Relaxed crystal structures

Co23Rh24AuAs24 (Pm), relaxed in r2SCAN:
{"group": "Pm", "cell": {"a": 9.173, "b": 11.249, "c": 9.222, "beta": 98.36}, "sites": [["Co", "1a", 0, 0, 0], ["Co", "1a", 0.0553, 0, 0.4367], ["Co", "1a", 0.4961, 0, 0.4979], ["Co", "1a", 0.5561, 0, 0.9388], ["Co", "1b", 0.42, 0.5, 0.3013], ["Co", "1b", 0.8579, 0.5, 0.3628], ["Co", "1b", 0.9153, 0.5, 0.7972], ["Co", "2c", 0.0573, 0.333, 0.4392], ["Co", "2c", 0.3569, 0.164, 0.861], ["Co", "2c", 0.419, 0.1655, 0.2978], ["Co", "2c", 0.5001, 0.3309, 0.4966], ["Co", "2c", 0.5579, 0.3331, 0.9373], ["Co", "2c", 0.857, 0.1656, 0.3601], ["Co", "2c", 0.9176, 0.1664, 0.8001], ["Co", "2c", 0.9911, 0.33, 0.0005], ["Rh", "1a", 0.1415, 0, 0.752], ["Rh", "1a", 0.3092, 0, 0.0837], ["Rh", "1a", 0.6391, 0, 0.2473], ["Rh", "1a", 0.8117, 0, 0.5863], ["Rh", "1b", 0.1044, 0.5, 0.2249], ["Rh", "1b", 0.2735, 0.5, 0.5428], ["Rh", "1b", 0.604, 0.5, 0.7095], ["Rh", "1b", 0.7782, 0.5, 0.0521], ["Rh", "2c", 0.1056, 0.1666, 0.2168], ["Rh", "2c", 0.1402, 0.3259, 0.7426], ["Rh", "2c", 0.2704, 0.1637, 0.541], ["Rh", "2c", 0.3063, 0.3318, 0.0886], ["Rh", "2c", 0.6099, 0.1627, 0.715], ["Rh", "2c", 0.6432, 0.3312, 0.2519], ["Rh", "2c", 0.7734, 0.163, 0.0487], ["Rh", "2c", 0.8121, 0.3321, 0.5857], ["Au", "1b", 0.345, 0.5, 0.8602], ["As", "1a", 0.2745, 0, 0.3423], ["As", "1a", 0.4017, 0, 0.7161], ["As", "1a", 0.7778, 0, 0.8471], ["As", "1a", 0.9017, 0, 0.2166], ["As", "1b", 0.0147, 0.5, 0.5831], ["As", "1b", 0.1176, 0.5, 0.969], ["As", "1b", 0.5264, 0.5, 0.0947], ["As", "1b", 0.6405, 0.5, 0.4557], ["As", "2c", 0.0113, 0.1649, 0.5806], ["As", "2c", 0.1397, 0.1686, 0.9559], ["As", "2c", 0.2771, 0.333, 0.3464], ["As", "2c", 0.4071, 0.3197, 0.7096], ["As", "2c", 0.5119, 0.1688, 0.0797], ["As", "2c", 0.6403, 0.1647, 0.4539], ["As", "2c", 0.7727, 0.3347, 0.8434], ["As", "2c", 0.9021, 0.3317, 0.2191]]}

Co23Rh24IrAs24 (Pm), relaxed in r2SCAN:
{"group": "Pm", "cell": {"a": 9.174, "b": 11.247, "c": 9.191, "beta": 98.21}, "sites": [["Co", "1a", 0, 0, 0], ["Co", "1a", 0.0583, 0, 0.4379], ["Co", "1a", 0.4985, 0, 0.4994], ["Co", "1a", 0.5591, 0, 0.9366], ["Co", "1b", 0.1372, 0.5, 0.6392], ["Co", "1b", 0.2001, 0.5, 0.0786], ["Co", "1b", 0.6374, 0.5, 0.1357], ["Co", "2c", 0, 0.3328, 0.0004], ["Co", "2c", 0.0597, 0.3322, 0.4376], ["Co", "2c", 0.1382, 0.1658, 0.6371], ["Co", "2c", 0.1993, 0.1665, 0.0782], ["Co", "2c", 0.4974, 0.3306, 0.4986], ["Co", "2c", 0.5581, 0.3327, 0.9375], ["Co", "2c", 0.6373, 0.1653, 0.1365], ["Co", "2c", 0.6992, 0.1656, 0.5769], ["Rh", "1a", 0.2472, 0, 0.8524], ["Rh", "1a", 0.4145, 0, 0.1865], ["Rh", "1a", 0.7491, 0, 0.353], ["Rh", "1a", 0.9154, 0, 0.6871], ["Rh", "1b", 0.2856, 0.5, 0.3903], ["Rh", "1b", 0.4435, 0.5, 0.7221], ["Rh", "1b", 0.788, 0.5, 0.897], ["Rh", "1b", 0.9508, 0.5, 0.2201], ["Rh", "2c", 0.2459, 0.333, 0.8546], ["Rh", "2c", 0.2846, 0.1663, 0.3913], ["Rh", "2c", 0.4156, 0.3312, 0.1882], ["Rh", "2c", 0.4479, 0.1679, 0.7218], ["Rh", "2c", 0.7437, 0.3292, 0.3481], ["Rh", "2c", 0.7856, 0.1653, 0.8942], ["Rh", "2c", 0.9213, 0.3274, 0.6942], ["Rh", "2c", 0.9509, 0.1666, 0.2221], ["Ir", "1b", 0.7024, 0.5, 0.5787], ["As", "1a", 0.154, 0, 0.2204], ["As", "1a", 0.2807, 0, 0.5922], ["As", "1a", 0.6539, 0, 0.7197], ["As", "1a", 0.781, 0, 0.0929], ["As", "1b", 0.0449, 0.5, 0.8573], ["As", "1b", 0.4167, 0.5, 0.9827], ["As", "1b", 0.5401, 0.5, 0.3486], ["As", "1b", 0.9248, 0.5, 0.4781], ["As", "2c", 0.0456, 0.1651, 0.8577], ["As", "2c", 0.1549, 0.3327, 0.2208], ["As", "2c", 0.2786, 0.3339, 0.5941], ["As", "2c", 0.4163, 0.1661, 0.9827], ["As", "2c", 0.5451, 0.1642, 0.3559], ["As", "2c", 0.6558, 0.3265, 0.7242], ["As", "2c", 0.7795, 0.3332, 0.0917], ["As", "2c", 0.9164, 0.1677, 0.4826]]}

WCo23Rh24As24 (Pm), relaxed in r2SCAN:
{"group": "Pm", "cell": {"a": 9.176, "b": 11.262, "c": 9.199, "beta": 98.21}, "sites": [["W", "1a", 0, 0, 0], ["Co", "1a", 0.0604, 0, 0.4495], ["Co", "1a", 0.4961, 0, 0.5021], ["Co", "1a", 0.5526, 0, 0.9416], ["Co", "1b", 0.3597, 0.5, 0.8655], ["Co", "1b", 0.4246, 0.5, 0.306], ["Co", "1b", 0.8572, 0.5, 0.3639], ["Co", "1b", 0.9195, 0.5, 0.8064], ["Co", "2c", 0.0595, 0.3339, 0.4432], ["Co", "2c", 0.3589, 0.1687, 0.8633], ["Co", "2c", 0.4186, 0.1658, 0.3024], ["Co", "2c", 0.5008, 0.3337, 0.5037], ["Co", "2c", 0.5595, 0.333, 0.9418], ["Co", "2c", 0.8581, 0.1691, 0.3685], ["Co", "2c", 0.9242, 0.1634, 0.8087], ["Co", "2c", 0.9977, 0.3391, 0.0073], ["Rh", "1a", 0.1416, 0, 0.7541], ["Rh", "1a", 0.2984, 0, 0.0884], ["Rh", "1a", 0.6402, 0, 0.2565], ["Rh", "1a", 0.8057, 0, 0.5859], ["Rh", "1b", 0.1119, 0.5, 0.2254], ["Rh", "1b", 0.2761, 0.5, 0.5551], ["Rh", "1b", 0.6114, 0.5, 0.7221], ["Rh", "1b", 0.7741, 0.5, 0.0523], ["Rh", "2c", 0.1117, 0.1712, 0.2233], ["Rh", "2c", 0.1418, 0.3379, 0.7513], ["Rh", "2c", 0.2748, 0.1681, 0.5507], ["Rh", "2c", 0.322, 0.3367, 0.0939], ["Rh", "2c", 0.6027, 0.1682, 0.7167], ["Rh", "2c", 0.6418, 0.3307, 0.2533], ["Rh", "2c", 0.7806, 0.1668, 0.0579], ["Rh", "2c", 0.8153, 0.3334, 0.5943], ["As", "1a", 0.2739, 0, 0.3512], ["As", "1a", 0.402, 0, 0.7206], ["As", "1a", 0.7593, 0, 0.8371], ["As", "1a", 0.903, 0, 0.2353], ["As", "1b", 0.0125, 0.5, 0.5835], ["As", "1b", 0.1431, 0.5, 0.9635], ["As", "1b", 0.5173, 0.5, 0.0865], ["As", "1b", 0.6433, 0.5, 0.4612], ["As", "2c", 0.0149, 0.167, 0.5873], ["As", "2c", 0.1496, 0.1838, 0.9625], ["As", "2c", 0.2803, 0.3361, 0.3517], ["As", "2c", 0.4049, 0.3338, 0.7211], ["As", "2c", 0.5158, 0.1649, 0.0841], ["As", "2c", 0.6399, 0.1668, 0.459], ["As", "2c", 0.7785, 0.3303, 0.852], ["As", "2c", 0.9033, 0.334, 0.2232]]}

Co23Rh24CdAs24 (Pm), relaxed in r2SCAN:
{"group": "Pm", "cell": {"a": 9.2, "b": 11.246, "c": 9.214, "beta": 98.42}, "sites": [["Co", "1a", 0, 0, 0], ["Co", "1a", 0.0534, 0, 0.4343], ["Co", "1a", 0.4939, 0, 0.4954], ["Co", "1a", 0.5545, 0, 0.938], ["Co", "1b", 0.4214, 0.5, 0.3009], ["Co", "1b", 0.8591, 0.5, 0.3646], ["Co", "1b", 0.9132, 0.5, 0.7965], ["Co", "2c", 0.0572, 0.333, 0.44], ["Co", "2c", 0.3547, 0.1615, 0.8605], ["Co", "2c", 0.4179, 0.1672, 0.2944], ["Co", "2c", 0.4997, 0.3303, 0.4948], ["Co", "2c", 0.5552, 0.3353, 0.9354], ["Co", "2c", 0.8561, 0.1652, 0.3587], ["Co", "2c", 0.9171, 0.1665, 0.7988], ["Co", "2c", 0.9867, 0.3286, 0.0002], ["Rh", "1a", 0.1377, 0, 0.7489], ["Rh", "1a", 0.3078, 0, 0.0824], ["Rh", "1a", 0.6362, 0, 0.244], ["Rh", "1a", 0.8104, 0, 0.584], ["Rh", "1b", 0.1033, 0.5, 0.2286], ["Rh", "1b", 0.2739, 0.5, 0.543], ["Rh", "1b", 0.6027, 0.5, 0.7083], ["Rh", "1b", 0.7791, 0.5, 0.0534], ["Rh", "2c", 0.1054, 0.1675, 0.2167], ["Rh", "2c", 0.1437, 0.3268, 0.7448], ["Rh", "2c", 0.2672, 0.1628, 0.5358], ["Rh", "2c", 0.2978, 0.337, 0.0809], ["Rh", "2c", 0.6122, 0.1599, 0.7138], ["Rh", "2c", 0.644, 0.3317, 0.253], ["Rh", "2c", 0.7701, 0.1622, 0.0471], ["Rh", "2c", 0.8112, 0.3318, 0.5848], ["Cd", "1b", 0.3454, 0.5, 0.8501], ["As", "1a", 0.2732, 0, 0.3393], ["As", "1a", 0.3985, 0, 0.714], ["As", "1a", 0.7789, 0, 0.847], ["As", "1a", 0.8996, 0, 0.2146], ["As", "1b", 0.0158, 0.5, 0.585], ["As", "1b", 0.1114, 0.5, 0.9722], ["As", "1b", 0.5275, 0.5, 0.095], ["As", "1b", 0.6406, 0.5, 0.4551], ["As", "2c", 0.01, 0.1647, 0.5796], ["As", "2c", 0.1387, 0.1686, 0.955], ["As", "2c", 0.2767, 0.3339, 0.3438], ["As", "2c", 0.4086, 0.3119, 0.7064], ["As", "2c", 0.5094, 0.1715, 0.0774], ["As", "2c", 0.6393, 0.1643, 0.4513], ["As", "2c", 0.7698, 0.3347, 0.8424], ["As", "2c", 0.9009, 0.3317, 0.2195]]}

MoCo23Rh24As24 (Pm), relaxed in r2SCAN:
{"group": "Pm", "cell": {"a": 9.186, "b": 11.248, "c": 9.195, "beta": 98.24}, "sites": [["Mo", "1a", 0, 0, 0], ["Co", "1a", 0.0599, 0, 0.4474], ["Co", "1a", 0.4984, 0, 0.5029], ["Co", "1a", 0.5565, 0, 0.9419], ["Co", "1b", 0.1373, 0.5, 0.6429], ["Co", "1b", 0.1964, 0.5, 0.0823], ["Co", "1b", 0.6379, 0.5, 0.1431], ["Co", "1b", 0.6966, 0.5, 0.5779], ["Co", "2c", 0.0602, 0.3346, 0.4424], ["Co", "2c", 0.1393, 0.1681, 0.6419], ["Co", "2c", 0.1946, 0.1663, 0.0787], ["Co", "2c", 0.4981, 0.3336, 0.5011], ["Co", "2c", 0.5586, 0.3348, 0.9419], ["Co", "2c", 0.6354, 0.1682, 0.1425], ["Co", "2c", 0.6981, 0.1668, 0.5807], ["Co", "2c", 0.9959, 0.3354, 0.0042], ["Rh", "1a", 0.2537, 0, 0.8598], ["Rh", "1a", 0.4137, 0, 0.1917], ["Rh", "1a", 0.7464, 0, 0.3622], ["Rh", "1a", 0.9109, 0, 0.6947], ["Rh", "1b", 0.2821, 0.5, 0.3933], ["Rh", "1b", 0.4481, 0.5, 0.7273], ["Rh", "1b", 0.782, 0.5, 0.8948], ["Rh", "1b", 0.9487, 0.5, 0.2268], ["Rh", "2c", 0.2497, 0.3344, 0.8593], ["Rh", "2c", 0.2848, 0.1683, 0.3968], ["Rh", "2c", 0.411, 0.3339, 0.1885], ["Rh", "2c", 0.4528, 0.168, 0.7266], ["Rh", "2c", 0.7486, 0.3317, 0.3589], ["Rh", "2c", 0.7746, 0.171, 0.8847], ["Rh", "2c", 0.91, 0.3359, 0.6827], ["Rh", "2c", 0.9494, 0.168, 0.2282], ["As", "1a", 0.1624, 0, 0.2392], ["As", "1a", 0.2813, 0, 0.599], ["As", "1a", 0.6504, 0, 0.7246], ["As", "1a", 0.7707, 0, 0.1007], ["As", "1b", 0.0422, 0.5, 0.8603], ["As", "1b", 0.4161, 0.5, 0.9889], ["As", "1b", 0.5423, 0.5, 0.3589], ["As", "1b", 0.9157, 0.5, 0.4857], ["As", "2c", 0.0393, 0.179, 0.8518], ["As", "2c", 0.1518, 0.3328, 0.224], ["As", "2c", 0.281, 0.3337, 0.5972], ["As", "2c", 0.4162, 0.1671, 0.9863], ["As", "2c", 0.5429, 0.1672, 0.3599], ["As", "2c", 0.6509, 0.3368, 0.7214], ["As", "2c", 0.7791, 0.3328, 0.0979], ["As", "2c", 0.918, 0.166, 0.4879]]}

Co23Rh24PtAs24 (Pm), relaxed in r2SCAN:
{"group": "Pm", "cell": {"a": 9.167, "b": 11.251, "c": 9.201, "beta": 98.31}, "sites": [["Co", "1a", 0, 0, 0], ["Co", "1a", 0.0571, 0, 0.4377], ["Co", "1a", 0.4977, 0, 0.4998], ["Co", "1a", 0.5586, 0, 0.9389], ["Co", "1b", 0.4197, 0.5, 0.302], ["Co", "1b", 0.8578, 0.5, 0.3607], ["Co", "1b", 0.9186, 0.5, 0.7977], ["Co", "2c", 0.0581, 0.333, 0.4385], ["Co", "2c", 0.3585, 0.1651, 0.8612], ["Co", "2c", 0.4198, 0.1653, 0.3001], ["Co", "2c", 0.5001, 0.3318, 0.4991], ["Co", "2c", 0.5605, 0.3315, 0.9392], ["Co", "2c", 0.858, 0.1661, 0.3598], ["Co", "2c", 0.919, 0.1664, 0.8004], ["Co", "2c", 0.9957, 0.3315, 0.0004], ["Rh", "1a", 0.1419, 0, 0.7515], ["Rh", "1a", 0.3098, 0, 0.0843], ["Rh", "1a", 0.6417, 0, 0.2495], ["Rh", "1a", 0.8117, 0, 0.5854], ["Rh", "1b", 0.1056, 0.5, 0.22], ["Rh", "1b", 0.2726, 0.5, 0.5425], ["Rh", "1b", 0.6098, 0.5, 0.7132], ["Rh", "1b", 0.775, 0.5, 0.0492], ["Rh", "2c", 0.1064, 0.1665, 0.216], ["Rh", "2c", 0.1387, 0.3273, 0.7446], ["Rh", "2c", 0.2721, 0.1646, 0.5437], ["Rh", "2c", 0.3111, 0.3301, 0.0897], ["Rh", "2c", 0.6092, 0.165, 0.7153], ["Rh", "2c", 0.643, 0.3314, 0.2511], ["Rh", "2c", 0.7737, 0.1649, 0.0469], ["Rh", "2c", 0.812, 0.3328, 0.5842], ["Pt", "1b", 0.3519, 0.5, 0.8616], ["As", "1a", 0.276, 0, 0.3438], ["As", "1a", 0.4029, 0, 0.7175], ["As", "1a", 0.778, 0, 0.8457], ["As", "1a", 0.9032, 0, 0.2172], ["As", "1b", 0.0143, 0.5, 0.5814], ["As", "1b", 0.1272, 0.5, 0.9631], ["As", "1b", 0.5219, 0.5, 0.0924], ["As", "1b", 0.6407, 0.5, 0.4556], ["As", "2c", 0.0122, 0.1654, 0.5805], ["As", "2c", 0.141, 0.1679, 0.9556], ["As", "2c", 0.2778, 0.333, 0.3466], ["As", "2c", 0.4047, 0.3243, 0.7127], ["As", "2c", 0.5128, 0.1664, 0.0814], ["As", "2c", 0.6412, 0.1655, 0.4547], ["As", "2c", 0.7765, 0.3341, 0.8435], ["As", "2c", 0.9031, 0.3323, 0.2182]]}

Co23Rh24AgAs24 (Pm), relaxed in r2SCAN:
{"group": "Pm", "cell": {"a": 9.182, "b": 11.243, "c": 9.207, "beta": 98.42}, "sites": [["Co", "1a", 0, 0, 0], ["Co", "1a", 0.056, 0, 0.437], ["Co", "1a", 0.4962, 0, 0.4971], ["Co", "1a", 0.5563, 0, 0.9388], ["Co", "1b", 0.4211, 0.5, 0.3007], ["Co", "1b", 0.8595, 0.5, 0.3632], ["Co", "1b", 0.9157, 0.5, 0.7975], ["Co", "2c", 0.0583, 0.3329, 0.4396], ["Co", "2c", 0.357, 0.164, 0.8606], ["Co", "2c", 0.419, 0.1662, 0.2965], ["Co", "2c", 0.5004, 0.3313, 0.4957], ["Co", "2c", 0.558, 0.333, 0.9374], ["Co", "2c", 0.8577, 0.1657, 0.3601], ["Co", "2c", 0.9177, 0.1661, 0.7997], ["Co", "2c", 0.991, 0.3301, 0.0004], ["Rh", "1a", 0.1423, 0, 0.7523], ["Rh", "1a", 0.3092, 0, 0.0828], ["Rh", "1a", 0.6396, 0, 0.2477], ["Rh", "1a", 0.8111, 0, 0.585], ["Rh", "1b", 0.1046, 0.5, 0.225], ["Rh", "1b", 0.2751, 0.5, 0.5428], ["Rh", "1b", 0.6053, 0.5, 0.7099], ["Rh", "1b", 0.7781, 0.5, 0.051], ["Rh", "2c", 0.1065, 0.1668, 0.2167], ["Rh", "2c", 0.1417, 0.3272, 0.7447], ["Rh", "2c", 0.271, 0.164, 0.5413], ["Rh", "2c", 0.3037, 0.3345, 0.085], ["Rh", "2c", 0.6098, 0.1626, 0.7143], ["Rh", "2c", 0.6446, 0.3322, 0.2524], ["Rh", "2c", 0.7737, 0.1627, 0.0491], ["Rh", "2c", 0.8124, 0.3322, 0.5854], ["Ag", "1b", 0.3469, 0.5, 0.8556], ["As", "1a", 0.2749, 0, 0.3418], ["As", "1a", 0.402, 0, 0.7158], ["As", "1a", 0.778, 0, 0.8467], ["As", "1a", 0.9021, 0, 0.2167], ["As", "1b", 0.0165, 0.5, 0.5836], ["As", "1b", 0.1196, 0.5, 0.9683], ["As", "1b", 0.5253, 0.5, 0.0921], ["As", "1b", 0.6415, 0.5, 0.4556], ["As", "2c", 0.012, 0.1651, 0.5811], ["As", "2c", 0.1396, 0.1684, 0.9554], ["As", "2c", 0.2774, 0.3331, 0.3451], ["As", "2c", 0.408, 0.3198, 0.7093], ["As", "2c", 0.5122, 0.1693, 0.0795], ["As", "2c", 0.6405, 0.165, 0.453], ["As", "2c", 0.7728, 0.3341, 0.8434], ["As", "2c", 0.9027, 0.3319, 0.2191]]}

Co23Rh24InAs24 (Pm), relaxed in r2SCAN:
{"group": "Pm", "cell": {"a": 9.211, "b": 11.243, "c": 9.223, "beta": 98.27}, "sites": [["Co", "1a", 0, 0, 0], ["Co", "1a", 0.0619, 0, 0.4411], ["Co", "1a", 0.4951, 0, 0.4934], ["Co", "1a", 0.5572, 0, 0.9386], ["Co", "1b", 0.1305, 0.5, 0.634], ["Co", "1b", 0.1939, 0.5, 0.0722], ["Co", "1b", 0.6994, 0.5, 0.5803], ["Co", "2c", 0.0013, 0.3301, 0.9943], ["Co", "2c", 0.0541, 0.333, 0.436], ["Co", "2c", 0.1371, 0.165, 0.6373], ["Co", "2c", 0.2016, 0.1677, 0.0752], ["Co", "2c", 0.4949, 0.328, 0.5084], ["Co", "2c", 0.5613, 0.3368, 0.9406], ["Co", "2c", 0.6334, 0.1604, 0.1383], ["Co", "2c", 0.6971, 0.1667, 0.575], ["Rh", "1a", 0.2518, 0, 0.8572], ["Rh", "1a", 0.4135, 0, 0.1865], ["Rh", "1a", 0.7459, 0, 0.3551], ["Rh", "1a", 0.9121, 0, 0.6829], ["Rh", "1b", 0.2645, 0.5, 0.3891], ["Rh", "1b", 0.4424, 0.5, 0.7148], ["Rh", "1b", 0.7869, 0.5, 0.892], ["Rh", "1b", 0.9501, 0.5, 0.2195], ["Rh", "2c", 0.2411, 0.3314, 0.8483], ["Rh", "2c", 0.2783, 0.1679, 0.3873], ["Rh", "2c", 0.4188, 0.3386, 0.1982], ["Rh", "2c", 0.4496, 0.1624, 0.7246], ["Rh", "2c", 0.747, 0.3287, 0.3443], ["Rh", "2c", 0.7811, 0.1589, 0.8781], ["Rh", "2c", 0.911, 0.3317, 0.683], ["Rh", "2c", 0.9626, 0.1618, 0.2287], ["In", "1b", 0.6477, 0.5, 0.145], ["As", "1a", 0.157, 0, 0.2201], ["As", "1a", 0.2813, 0, 0.5944], ["As", "1a", 0.648, 0, 0.7131], ["As", "1a", 0.7816, 0, 0.0951], ["As", "1b", 0.0404, 0.5, 0.853], ["As", "1b", 0.3967, 0.5, 0.9635], ["As", "1b", 0.5215, 0.5, 0.3856], ["As", "1b", 0.91, 0.5, 0.4783], ["As", "2c", 0.0447, 0.1642, 0.8542], ["As", "2c", 0.1525, 0.334, 0.2169], ["As", "2c", 0.2751, 0.3318, 0.5921], ["As", "2c", 0.4178, 0.172, 0.9836], ["As", "2c", 0.5403, 0.1686, 0.3549], ["As", "2c", 0.6531, 0.335, 0.7241], ["As", "2c", 0.7913, 0.3058, 0.0839], ["As", "2c", 0.9161, 0.1647, 0.4841]]}

Co23Rh24PdAs24 (Pm), relaxed in r2SCAN:
{"group": "Pm", "cell": {"a": 9.164, "b": 11.242, "c": 9.199, "beta": 98.36}, "sites": [["Co", "1a", 0, 0, 0], ["Co", "1a", 0.0574, 0, 0.4382], ["Co", "1a", 0.4973, 0, 0.4988], ["Co", "1a", 0.5576, 0, 0.9392], ["Co", "1b", 0.42, 0.5, 0.3009], ["Co", "1b", 0.8587, 0.5, 0.3618], ["Co", "1b", 0.9177, 0.5, 0.7983], ["Co", "2c", 0.0583, 0.333, 0.439], ["Co", "2c", 0.3584, 0.1655, 0.8608], ["Co", "2c", 0.4194, 0.1656, 0.2991], ["Co", "2c", 0.4999, 0.3319, 0.4979], ["Co", "2c", 0.56, 0.3314, 0.939], ["Co", "2c", 0.858, 0.1662, 0.3604], ["Co", "2c", 0.9181, 0.1663, 0.8002], ["Co", "2c", 0.9945, 0.3316, 0.0002], ["Rh", "1a", 0.1429, 0, 0.7524], ["Rh", "1a", 0.31, 0, 0.0837], ["Rh", "1a", 0.6409, 0, 0.2492], ["Rh", "1a", 0.8115, 0, 0.5853], ["Rh", "1b", 0.105, 0.5, 0.2207], ["Rh", "1b", 0.2744, 0.5, 0.5428], ["Rh", "1b", 0.6078, 0.5, 0.712], ["Rh", "1b", 0.776, 0.5, 0.0499], ["Rh", "2c", 0.1063, 0.1665, 0.2161], ["Rh", "2c", 0.1394, 0.3278, 0.7448], ["Rh", "2c", 0.2731, 0.1651, 0.5451], ["Rh", "2c", 0.3087, 0.3318, 0.0881], ["Rh", "2c", 0.608, 0.1643, 0.7148], ["Rh", "2c", 0.6435, 0.3327, 0.2519], ["Rh", "2c", 0.7749, 0.1637, 0.0491], ["Rh", "2c", 0.8122, 0.3327, 0.5851], ["Pd", "1b", 0.3496, 0.5, 0.86], ["As", "1a", 0.2757, 0, 0.3436], ["As", "1a", 0.403, 0, 0.717], ["As", "1a", 0.7777, 0, 0.846], ["As", "1a", 0.9031, 0, 0.2176], ["As", "1b", 0.0157, 0.5, 0.5823], ["As", "1b", 0.1274, 0.5, 0.9636], ["As", "1b", 0.5207, 0.5, 0.0888], ["As", "1b", 0.641, 0.5, 0.4557], ["As", "2c", 0.0126, 0.1655, 0.5812], ["As", "2c", 0.1403, 0.1681, 0.9554], ["As", "2c", 0.2775, 0.3328, 0.346], ["As", "2c", 0.406, 0.326, 0.7132], ["As", "2c", 0.5132, 0.1678, 0.0812], ["As", "2c", 0.6408, 0.1655, 0.4543], ["As", "2c", 0.775, 0.3339, 0.844], ["As", "2c", 0.9031, 0.3323, 0.2185]]}
